Relaxed structures: Sb(0001) on LiNbO3(11−20) (lithium niobate structure)

The metal film is strained to fit the substrate, and the learned potential PET-MAD placed it. DFT then relaxed the substrate's upper half and the film's two nearest planes, with the rest of the film rigid.

The substrate's slab alone (24 Li, 24 Nb and 72 O atoms), relaxed in r2SCAN+rVV10:
120
Lattice="-6.9799 5.4546 0 -8.5252 -10.9092 0 0 0 32.7339" pbc="T T F"
O -12.643 -4.038 5.5
O -5.148 -4.038 5.5
O -4.633 1.416 5.5
O -9.646 -5.815 5.589
O -9.131 -0.36 5.589
O -1.636 -0.36 5.589
O -7.847 -7.827 5.725
O -7.332 -2.372 5.725
O -6.816 3.083 5.725
Li -8.387 -10.443 6.167
Li -11.512 -5.349 6.216
Li -7.872 -4.988 6.167
Li -10.997 0.106 6.216
Li -3.502 0.106 6.216
Li -7.357 0.466 6.167
Nb -13.027 -2.584 6.416
Nb -5.532 -2.584 6.416
Nb -5.017 2.871 6.416
O -11.599 -7.449 6.51
Nb -9.613 -7.36 6.497
O -11.084 -1.994 6.51
O -3.589 -1.994 6.51
Nb -9.098 -1.906 6.497
Nb -1.603 -1.905 6.497
O -13.835 -5.956 7.259
O -6.34 -5.956 7.259
O -5.825 -0.501 7.259
O -9.406 -9.328 7.388
O -8.891 -3.874 7.388
O -8.376 1.581 7.388
O -9.112 -6.659 8.132
O -13.429 -3.222 8.112
O -5.934 -3.222 8.112
O -8.597 -1.205 8.132
O -1.102 -1.205 8.132
O -5.418 2.232 8.112
O -11.375 -4.878 8.302
O -3.88 -4.878 8.302
O -3.365 0.577 8.302
Nb -13.389 -5.2 8.887
Nb -5.894 -5.2 8.887
Nb -9.587 -4.783 8.903
Nb -5.379 0.254 8.887
Nb -9.072 0.672 8.903
Nb -1.577 0.672 8.903
Li -8.176 -8.136 9.07
Li -7.661 -2.682 9.07
Li -7.146 2.773 9.07
Li -11.607 -2.791 9.195
Li -4.112 -2.791 9.195
Li -3.597 2.664 9.195
O -8.117 -10.308 9.646
O -7.602 -4.854 9.646
O -7.087 0.601 9.646
O -10.257 -8.636 9.889
O -9.742 -3.182 9.889
O -9.227 2.273 9.889
O -12.843 -6.616 9.973
O -5.348 -6.616 9.973
O -4.833 -1.161 9.973
O -10.034 -5.909 10.606
O -12.611 -3.909 10.591
O -5.117 -3.908 10.591
O -9.521 -0.453 10.607
O -2.026 -0.454 10.605
O -4.601 1.545 10.589
O -7.829 -7.561 10.941
O -7.314 -2.102 10.941
O -6.799 3.348 10.939
Li -11.869 -5.531 11.329
Li -4.377 -5.531 11.33
Li -3.861 -0.076 11.329
Li -15.373 -5.398 11.469
Li -7.876 -5.399 11.467
Li -7.358 0.057 11.469
Nb -9.829 -7.498 11.613
Nb -9.316 -2.041 11.613
Nb -1.822 -2.043 11.612
Nb -13.101 -2.482 11.684
Nb -5.606 -2.479 11.682
Nb -5.091 2.974 11.678
O -11.619 -7.614 12.23
O -11.104 -2.156 12.233
O -3.61 -2.157 12.232
O -9.358 -9.374 12.388
O -13.642 -5.942 12.44
O -6.151 -5.942 12.441
O -8.84 -3.917 12.386
O -5.631 -0.484 12.445
O -8.325 1.536 12.387
O -9.172 -6.568 13.122
O -8.656 -1.113 13.123
O -1.162 -1.114 13.118
O -13.573 -3.219 13.318
O -6.076 -3.216 13.316
O -5.548 2.243 13.319
O -11.309 -4.664 14.044
O -3.814 -4.671 14.045
Nb -9.332 -4.605 14.028
Nb -1.316 0.849 14.034
Nb -8.816 0.851 14.03
Nb -13.259 -5.292 14.134
Nb -5.766 -5.289 14.133
Nb -5.249 0.166 14.14
O -3.295 0.785 14.064
Li -11.739 -8.055 14.328
Li -8.107 -7.57 14.401
Li -11.185 -2.585 14.355
Li -3.694 -2.586 14.353
Li -7.598 -2.131 14.393
Li -7.085 3.343 14.401
O -15.087 -5.215 14.801
O -7.591 -5.192 14.8
O -7.074 0.275 14.803
O -8.793 2.392 14.946
O -9.786 -8.527 14.955
O -9.298 -3.069 14.951
O -12.801 -6.72 15.054
O -5.324 -6.723 15.055
O -4.814 -1.271 15.059

The substrate's slab alone (24 Li, 24 Nb and 72 O atoms), relaxed in r2SCAN+rVV10:
120
Lattice="-6.9799 5.4546 0 -8.5252 -10.9092 0 0 0 32.7339" pbc="T T F"
O -12.643 -4.038 5.5
O -5.148 -4.038 5.5
O -4.633 1.416 5.5
O -9.646 -5.815 5.589
O -9.131 -0.36 5.589
O -1.636 -0.36 5.589
O -7.847 -7.827 5.725
O -7.332 -2.372 5.725
O -6.816 3.083 5.725
Li -8.387 -10.443 6.167
Li -11.512 -5.349 6.216
Li -7.872 -4.988 6.167
Li -10.997 0.106 6.216
Li -3.502 0.106 6.216
Li -7.357 0.466 6.167
Nb -13.027 -2.584 6.416
Nb -5.532 -2.584 6.416
Nb -5.017 2.871 6.416
O -11.599 -7.449 6.51
Nb -9.613 -7.36 6.497
O -11.084 -1.994 6.51
O -3.589 -1.994 6.51
Nb -9.098 -1.906 6.497
Nb -1.603 -1.905 6.497
O -13.835 -5.956 7.259
O -6.34 -5.956 7.259
O -5.825 -0.501 7.259
O -9.406 -9.328 7.388
O -8.891 -3.874 7.388
O -8.376 1.581 7.388
O -9.112 -6.659 8.132
O -13.429 -3.222 8.112
O -5.934 -3.222 8.112
O -8.597 -1.205 8.132
O -1.102 -1.205 8.132
O -5.418 2.232 8.112
O -11.375 -4.878 8.302
O -3.88 -4.878 8.302
O -3.365 0.577 8.302
Nb -13.389 -5.2 8.887
Nb -5.894 -5.2 8.887
Nb -9.587 -4.783 8.903
Nb -5.379 0.254 8.887
Nb -9.072 0.672 8.903
Nb -1.577 0.672 8.903
Li -8.176 -8.136 9.07
Li -7.661 -2.682 9.07
Li -7.146 2.773 9.07
Li -11.607 -2.791 9.195
Li -4.112 -2.791 9.195
Li -3.597 2.664 9.195
O -8.117 -10.308 9.646
O -7.602 -4.854 9.646
O -7.087 0.601 9.646
O -10.257 -8.636 9.889
O -9.742 -3.182 9.889
O -9.227 2.273 9.889
O -12.843 -6.616 9.973
O -5.348 -6.616 9.973
O -4.833 -1.161 9.973
O -10.038 -5.906 10.606
O -12.609 -3.909 10.588
O -5.114 -3.909 10.588
O -9.523 -0.451 10.606
O -2.028 -0.451 10.606
O -4.599 1.545 10.588
O -7.833 -7.563 10.934
O -7.318 -2.108 10.934
O -6.803 3.346 10.934
Li -11.876 -5.53 11.333
Li -4.381 -5.53 11.333
Li -3.866 -0.075 11.333
Li -15.377 -5.397 11.469
Li -7.882 -5.397 11.469
Li -7.367 0.057 11.469
Nb -9.835 -7.496 11.612
Nb -9.32 -2.042 11.612
Nb -1.825 -2.042 11.612
Nb -13.105 -2.478 11.676
Nb -5.61 -2.478 11.676
Nb -5.095 2.976 11.676
O -11.624 -7.608 12.232
O -11.109 -2.153 12.232
O -3.614 -2.153 12.232
O -9.365 -9.375 12.389
O -13.657 -5.942 12.44
O -6.162 -5.942 12.44
O -8.85 -3.921 12.389
O -5.647 -0.487 12.44
O -8.335 1.534 12.389
O -9.166 -6.573 13.12
O -8.651 -1.119 13.12
O -1.156 -1.119 13.12
O -13.575 -3.217 13.31
O -6.08 -3.217 13.31
O -5.565 2.238 13.31
O -11.323 -4.686 14.044
O -3.828 -4.686 14.044
Nb -9.344 -4.609 14.03
Nb -8.829 0.846 14.03
O -3.312 0.769 14.044
Nb -1.334 0.846 14.03
Nb -13.272 -5.292 14.136
Nb -5.777 -5.292 14.136
Nb -5.262 0.163 14.136
Li -11.731 -8.049 14.345
Li -11.216 -2.595 14.345
Li -3.721 -2.595 14.345
Li -8.125 -7.625 14.378
Li -7.61 -2.171 14.378
Li -7.094 3.284 14.378
O -15.093 -5.157 14.804
O -7.598 -5.157 14.804
O -7.083 0.298 14.804
O -9.849 -8.517 14.942
O -9.334 -3.063 14.942
O -8.819 2.392 14.942
O -12.852 -6.733 15.057
O -5.357 -6.733 15.057
O -4.842 -1.279 15.057

The strained film alone (48 Sb atoms), relaxed in r2SCAN+rVV10:
48
Lattice="-6.9799 5.4546 0 -8.5252 -10.9092 0 0 0 32.7339" pbc="T T F"
Sb -9.743 -6.161 16.919
Sb -5.867 -4.797 16.919
Sb -13.233 -3.434 16.919
Sb -9.357 -2.07 16.919
Sb -5.481 -0.706 16.919
Sb -1.604 0.657 16.919
Sb -8.971 2.021 16.919
Sb -5.094 3.384 16.919
Sb -11.215 -8.044 18.463
Sb -7.339 -6.68 18.463
Sb -14.705 -5.317 18.463
Sb -10.828 -3.953 18.463
Sb -6.952 -2.589 18.463
Sb -3.076 -1.226 18.463
Sb -10.442 0.138 18.463
Sb -6.566 1.501 18.463
Sb -8.894 -8.669 20.935
Sb -12.383 -5.942 20.935
Sb -8.507 -4.579 20.935
Sb -4.631 -3.215 20.935
Sb -11.997 -1.851 20.935
Sb -8.121 -0.488 20.935
Sb -4.245 0.876 20.935
Sb -7.735 3.603 20.935
Sb -9.928 -6.397 22.445
Sb -6.052 -5.033 22.445
Sb -13.418 -3.67 22.445
Sb -9.542 -2.306 22.445
Sb -5.665 -0.942 22.445
Sb -1.789 0.421 22.445
Sb -9.155 1.785 22.445
Sb -5.279 3.149 22.445
Sb -11.349 -8.215 24.716
Sb -7.473 -6.851 24.716
Sb -14.839 -5.488 24.716
Sb -10.963 -4.124 24.716
Sb -7.086 -2.76 24.716
Sb -3.21 -1.397 24.716
Sb -10.576 -0.033 24.716
Sb -6.7 1.33 24.716
Sb -8.894 -8.669 26.226
Sb -12.383 -5.942 26.226
Sb -8.507 -4.579 26.226
Sb -4.631 -3.215 26.226
Sb -11.997 -1.851 26.226
Sb -8.121 -0.488 26.226
Sb -4.245 0.876 26.226
Sb -7.735 3.603 26.226
